Relaxed crystal structures

Ti16BC15 (Im-3m), no spin, relaxed in r2SCAN:
{"group": "Im-3m", "cell": {"a": 8.677}, "sites": [["B", "2a", 0, 0, 0], ["C", "6b", 0, 0.5, 0.5], ["C", "24h", 0, 0.2503, 0.2503], ["Ti", "12e", 0.2545, 0, 0], ["Ti", "12d", 0.25, 0, 0.5], ["Ti", "8c", 0.25, 0.25, 0.25]]}

Ti16BN15 (Im-3m), no spin, relaxed in r2SCAN:
{"group": "Im-3m", "cell": {"a": 8.494}, "sites": [["B", "2a", 0, 0, 0], ["N", "6b", 0, 0.5, 0.5], ["N", "24h", 0, 0.2513, 0.2513], ["Ti", "12e", 0.2501, 0, 0], ["Ti", "12d", 0.25, 0, 0.5], ["Ti", "8c", 0.25, 0.25, 0.25]]}
